Relaxed point defects in CaY2O4 (Fd-3m)

Each is one defect in a periodic cell, named by the atoms that it adds and removes. Nearby atoms may have rearranged, and its site needn't be the most stable one. Unless it was free, the lattice is the bulk crystal's, which may come from another functional.

Na in place of one Y atom (Ca8NaO32Y15), loosely relaxed in r2SCAN:
56
Lattice="0 0 9.5997 0 -9.5997 0 9.5997 0 0" pbc="T T T"
Y 4.788 -9.555 0.034
Y 2.447 -2.398 0.046
O 7.09 -9.477 0.069
O 0.144 -2.538 0.103
O 4.968 -7.259 0.237
O 2.328 -4.677 0.215
Ca 1.255 -8.34 1.226
Ca 6.11 -3.541 1.163
O 7.177 -7.38 2.229
O 0.134 -4.69 2.223
O 4.985 -9.423 2.303
O 2.302 -2.537 2.321
Y 7.251 -0.001 2.349
Y 0.01 -2.375 2.381
O 7.37 -2.222 2.424
O 2.651 -6.982 2.542
Y 2.273 -4.774 2.526
O 9.532 -0.125 2.513
Y 4.925 -7.207 2.576
O 5.56 -4.903 2.973
Ca 8.437 -6.061 3.492
Ca 3.591 -1.113 3.628
O 6.63 -4.697 4.043
O 9.364 -2.342 4.633
O 7.298 -0.176 4.613
O 4.612 -7.286 4.733
O 2.282 -4.976 4.686
Y 7.024 -2.392 4.677
Y 9.566 -0.045 4.814
O 0.067 -7.378 4.905
Y 2.42 -7.198 4.853
O 2.202 -9.5 4.972
O 4.868 -2.31 4.992
Na 4.553 -4.807 5.054
Ca 5.974 -8.486 6.01
Ca 1.146 -3.567 6.009
O 7.062 -2.619 6.95
O 0.076 -9.492 7.082
O 2.217 -7.331 7.119
Y 9.555 -7.205 7.155
Y 4.749 -2.405 7.182
Y 2.37 -0.001 7.234
O 7.28 -7.063 7.301
O 9.384 -4.926 7.274
Y 7.071 -4.825 7.327
O 4.909 -4.628 7.317
O 2.483 -2.272 7.385
O 4.633 -0.101 7.399
Ca 8.378 -1.261 8.346
Ca 3.592 -6.037 8.456
O 9.502 -7.063 9.455
O 7.376 -4.913 9.463
Y 0.07 -4.801 9.533
O 4.699 -2.222 9.533
O 2.519 -0.111 9.528
Y 7.222 -7.228 9.59

Na in place of one Y atom (Ca8NaO32Y15, charge +2), loosely relaxed in r2SCAN:
56
Lattice="0 0 9.5997 0 -9.5997 0 9.5997 0 0" pbc="T T T"
Y 7.241 -7.251 0.037
Y 4.847 -0.054 0.049
O 7.122 -9.507 0.141
O 2.255 -4.682 0.053
O 0.143 -2.514 0.077
O 4.962 -7.356 0.17
Ca 1.324 -8.439 1.189
Ca 6.031 -3.579 1.193
O 0.102 -4.614 2.175
O 2.295 -2.487 2.226
O 4.982 -9.382 2.32
O 7.094 -7.292 2.313
O 4.638 -4.907 2.334
Y 7.239 -9.566 2.405
Y 4.842 -7.082 2.356
Y 2.411 -4.769 2.358
Y 0.026 -2.367 2.367
O 7.342 -2.244 2.54
O 9.518 -0.04 2.548
O 2.566 -7.063 2.621
Ca 8.861 -6.342 3.26
Ca 3.584 -1.086 3.555
Na 4.335 -4.199 4.442
O 2.233 -4.888 4.572
O 9.454 -2.264 4.648
O 7.428 -0.067 4.705
Y 7.185 -2.188 4.761
Y 0.126 -0.012 4.808
Y 2.385 -7.031 4.899
O 5.011 -2.206 4.916
O 2.366 -9.354 4.957
O 0.184 -7.346 5.017
O 4.852 -6.792 5.073
O 5.555 -5.609 5.562
Ca 1.14 -3.576 6.005
Ca 6.124 -8.492 6.122
O 4.873 -4.978 6.74
O 7.076 -2.702 6.959
O 0.183 -9.524 7.098
O 2.296 -7.32 7.149
Y 4.802 -2.346 7.097
Y 2.463 -9.595 7.21
Y 0.036 -7.27 7.278
O 9.392 -4.975 7.266
Y 7.23 -4.899 7.297
O 2.582 -2.291 7.27
O 7.378 -7.137 7.397
O 4.748 -0.161 7.373
Ca 8.392 -1.256 8.359
Ca 3.59 -6.08 8.488
O 7.285 -4.948 9.409
O 4.725 -2.337 9.378
O 2.611 -0.153 9.472
O 9.502 -7.058 9.577
Y 0.027 -4.77 9.556
Y 2.437 -2.416 9.555

Na in place of one Y atom (Ca8NaO32Y15, charge -1, atomic moments summing to 0.9 μB), loosely relaxed in r2SCAN:
56
Lattice="0 0 9.5997 0 -9.5997 0 9.5997 0 0" pbc="T T T"
O 7.076 -9.484 0.105
O 4.931 -7.346 0.112
O 2.25 -4.661 0.123
O 0.106 -2.522 0.11
Ca 1.204 -8.379 1.21
Ca 5.982 -3.598 1.152
O 4.932 -9.48 2.244
O 0.108 -4.658 2.244
O 7.096 -7.331 2.257
O 4.64 -4.947 2.338
O 2.262 -2.495 2.263
Y 4.816 -7.16 2.428
Y 2.425 -4.771 2.447
Y 9.589 -2.398 2.39
Y 7.19 -0.001 2.38
O 2.524 -7.061 2.529
O 7.316 -2.272 2.489
O 9.472 -0.118 2.509
Ca 8.429 -5.999 3.592
Ca 3.598 -1.162 3.589
O 4.641 -7.245 4.64
O 9.47 -2.253 4.649
O 2.352 -4.941 4.652
O 7.326 -0.132 4.65
Y 2.426 -7.146 4.818
Na 4.795 -4.806 4.793
Y 7.155 -2.455 4.764
Y 9.589 0 4.789
O 2.249 -9.468 4.929
O 0.109 -7.347 4.932
O 7.222 -4.66 4.924
O 4.937 -2.348 4.94
Ca 5.98 -8.434 5.991
Ca 1.152 -3.6 5.99
O 0.108 -9.482 7.068
O 2.262 -7.328 7.094
Y 7.155 -4.827 7.131
O 7.058 -2.538 7.052
Y 2.39 -9.598 7.201
Y 9.59 -7.202 7.191
O 4.937 -4.651 7.24
Y 4.768 -2.437 7.152
O 7.318 -7.103 7.318
O 9.47 -4.941 7.335
O 2.488 -2.269 7.323
O 4.646 -0.12 7.332
Ca 3.598 -6.002 8.427
Ca 8.378 -1.219 8.372
O 9.472 -7.079 9.47
O 7.328 -4.939 9.453
O 4.647 -2.255 9.468
O 2.506 -0.115 9.476
Y 7.189 -7.209 9.588
Y 9.59 -4.8 9.59
Y 2.389 -2.391 9.592
Y 4.791 0 9.588

Na in place of one Y atom (Ca8NaO32Y15, charge +1, atomic moments summing to 0.8 μB), loosely relaxed in r2SCAN:
56
Lattice="0 0 9.5997 0 -9.5997 0 9.5997 0 0" pbc="T T T"
Y 4.792 -9.57 0.002
Y 7.214 -7.229 0.004
Y 2.421 -2.397 0.046
O 7.089 -9.483 0.078
O 0.127 -2.549 0.125
O 4.958 -7.272 0.248
O 2.321 -4.679 0.222
Ca 6.096 -3.475 1.096
Ca 1.249 -8.37 1.211
O 7.143 -7.389 2.245
O 0.111 -4.707 2.235
O 4.978 -9.483 2.309
O 2.286 -2.571 2.327
Y 7.264 -0.013 2.335
Y 9.593 -2.398 2.4
Y 4.875 -7.317 2.546
O 2.632 -7.017 2.544
Y 2.247 -4.807 2.515
O 7.338 -2.258 2.471
O 9.522 -0.141 2.516
O 5.561 -4.917 3.021
Ca 8.519 -6.156 3.473
Ca 3.572 -1.176 3.63
O 6.579 -4.695 3.908
O 7.296 -0.12 4.625
O 4.654 -7.14 4.72
O 2.258 -4.976 4.68
Y 7.037 -2.284 4.74
O 9.35 -2.333 4.651
Y 0.003 -0.036 4.81
O 0.099 -7.382 4.912
Y 2.437 -7.184 4.868
O 2.239 -9.495 4.973
O 4.872 -2.408 4.976
Na 4.452 -4.76 5.126
Ca 5.97 -8.417 6.024
Ca 1.124 -3.569 6.023
O 7.058 -2.591 6.977
O 0.083 -9.483 7.07
O 2.219 -7.32 7.125
Y 2.364 -9.596 7.24
Y 9.557 -7.202 7.171
Y 4.731 -2.407 7.178
O 7.277 -7.032 7.31
O 9.37 -4.923 7.287
O 4.915 -4.619 7.333
Y 7.08 -4.795 7.378
O 2.474 -2.273 7.386
O 4.634 -0.095 7.372
Ca 8.399 -1.243 8.353
Ca 3.585 -6.034 8.47
O 9.487 -7.066 9.47
O 7.362 -4.911 9.51
Y 0.063 -4.807 9.544
O 4.688 -2.222 9.517
O 2.531 -0.12 9.523

Na in place of one Y atom (Ca8NaO32Y15, charge +3, atomic moments summing to 0.9 μB), loosely relaxed in r2SCAN:
56
Lattice="0 0 9.5997 0 -9.5997 0 9.5997 0 0" pbc="T T T"
Y 7.252 -7.253 0.02
O 2.265 -4.689 0.047
Y 4.859 -0.051 0.046
O 7.123 -9.51 0.129
O 0.157 -2.521 0.096
O 4.966 -7.363 0.177
Ca 1.296 -8.441 1.19
Ca 6.028 -3.577 1.184
O 0.134 -4.642 2.181
O 2.306 -2.515 2.242
O 4.987 -9.383 2.308
O 7.107 -7.316 2.291
O 4.639 -4.914 2.321
Y 2.426 -4.805 2.312
Y 7.248 -9.586 2.386
Y 4.872 -7.082 2.36
Y 0.005 -2.393 2.38
O 9.527 -0.069 2.549
O 2.581 -7.079 2.633
O 7.344 -2.264 2.555
Ca 8.796 -6.301 3.295
Ca 3.609 -1.075 3.543
Na 4.356 -4.195 4.428
O 2.237 -4.877 4.56
O 9.453 -2.257 4.66
O 7.419 -0.071 4.696
Y 7.173 -2.196 4.773
Y 0.096 -0.002 4.809
Y 2.399 -7.033 4.908
O 4.992 -2.19 4.919
O 2.373 -9.337 4.955
O 0.209 -7.337 4.99
O 4.844 -6.8 5.081
O 5.542 -5.613 5.57
Ca 1.119 -3.568 6.024
Ca 6.127 -8.48 6.131
O 4.864 -4.978 6.75
O 7.066 -2.678 6.968
O 0.184 -9.512 7.088
O 2.292 -7.316 7.142
Y 4.81 -2.336 7.103
Y 2.451 -9.571 7.234
Y 0.026 -7.255 7.266
O 9.387 -4.962 7.271
Y 7.216 -4.873 7.301
O 2.567 -2.272 7.277
O 7.379 -7.114 7.384
O 4.731 -0.153 7.371
Ca 8.416 -1.254 8.372
Ca 3.601 -6.099 8.484
O 7.299 -4.945 9.416
O 4.709 -2.329 9.382
Y 2.435 -2.428 9.55
O 2.596 -0.159 9.484
O 9.513 -7.064 9.556
Y 0.023 -4.78 9.557

Na in place of one Y atom (Ca16NaO64Y31, charge -2), relaxed in r2SCAN:
112
Lattice="9.5997 -9.5997 0 9.5997 0 9.5997 0 -9.5997 9.5997" pbc="T T T"
O 7.082 -7.318 2.278
O 2.283 -2.52 2.279
Y 9.601 -11.996 2.409
Y 7.206 -9.601 2.408
Y 4.811 -7.197 2.4
Y 2.405 -4.791 2.4
O 9.481 -9.721 2.512
O 4.681 -4.921 2.524
Ca 8.442 -5.997 3.6
Ca 3.606 -1.159 3.6
O 9.489 -11.857 4.657
O 7.344 -9.713 4.657
O 4.68 -7.073 4.676
O 2.529 -4.921 4.676
Y 9.602 -9.599 4.799
Y 2.405 -7.197 4.806
Y 4.803 -4.799 4.798
O 11.862 -9.485 4.938
O 9.716 -7.339 4.939
O 7.077 -4.677 4.919
O 4.925 -2.526 4.92
Ca 10.761 -13.202 5.994
Ca 6 -8.441 5.994
O 7.071 -12.13 7.065
O 9.724 -9.478 7.085
O 2.284 -7.318 7.077
O 11.866 -7.334 7.102
O 4.924 -4.677 7.072
O 7.074 -2.527 7.069
Y 9.601 -16.788 7.201
Y 2.413 -9.601 7.201
Y 11.999 -9.597 7.187
Y 9.604 -7.203 7.188
Y 7.2 -4.807 7.195
Y 4.794 -2.402 7.195
O 9.489 -14.539 7.339
O 12.123 -11.88 7.317
O 4.662 -9.713 7.339
O 14.276 -9.737 7.328
O 7.321 -7.078 7.317
O 9.464 -4.926 7.328
Ca 8.383 -10.818 8.379
Ca 3.606 -5.996 8.439
Ca 13.21 -5.992 8.399
Ca 8.406 -1.197 8.4
O 9.481 -16.685 9.476
O 7.343 -14.54 9.484
O 4.661 -11.859 9.484
O 14.275 -11.868 9.459
O 2.515 -9.721 9.476
O 12.13 -9.724 9.473
O 9.477 -7.071 9.473
O 7.334 -4.926 9.459
Y 7.206 -16.789 9.596
Y 9.602 -14.399 9.598
Y 2.413 -11.996 9.596
Y 11.999 -12.01 9.599
Y 4.802 -9.6 9.598
Y 14.402 -9.599 9.597
Y 7.192 -7.203 9.599
Y 9.603 -4.799 9.597
O 11.861 -14.258 9.711
O 9.724 -12.113 9.719
O 7.088 -9.478 9.719
O 16.675 -9.475 9.722
O 4.944 -7.341 9.711
O 14.53 -7.33 9.736
O 11.872 -4.672 9.736
O 9.727 -2.527 9.723
Ca 10.821 -17.98 10.817
Ca 6 -13.202 10.757
Ca 15.595 -13.206 10.794
Ca 10.8 -8.401 10.794
O 14.253 -14.548 11.944
O 9.716 -14.258 11.857
O 11.867 -12.093 11.862
O 4.944 -9.485 11.857
O 14.529 -9.461 11.866
O 7.109 -7.335 11.862
O 9.741 -4.673 11.866
Y 9.604 -12.009 11.994
Y 7.193 -9.598 11.994
O 12.134 -16.668 12.129
Y 14.425 -16.741 12.055
Y 12.06 -14.377 12.054
O 7.322 -11.88 12.118
O 16.938 -11.864 12.092
O 9.479 -9.723 12.125
O 12.131 -7.071 12.126
Ca 13.21 -10.797 13.205
Ca 8.405 -5.992 13.205
O 14.254 -16.844 14.25
O 11.956 -14.547 14.249
O 9.464 -11.868 14.27
O 7.333 -9.737 14.271
Y 12.059 -16.743 14.418
Na 14.392 -14.404 14.401
Y 16.744 -12.057 14.375
Y 7.2 -12.001 14.389
Y 9.602 -9.6 14.398
O 16.856 -14.25 14.546
O 14.55 -11.95 14.545
O 11.872 -9.461 14.524
O 9.741 -7.331 14.524
Ca 15.595 -18 15.589
Ca 10.801 -13.206 15.59
Y 16.746 -14.421 16.739
Y 14.381 -12.056 16.74
O 9.727 -9.474 16.67
O 14.551 -14.251 16.846
O 16.938 -16.705 16.933
O 12.097 -11.864 16.933
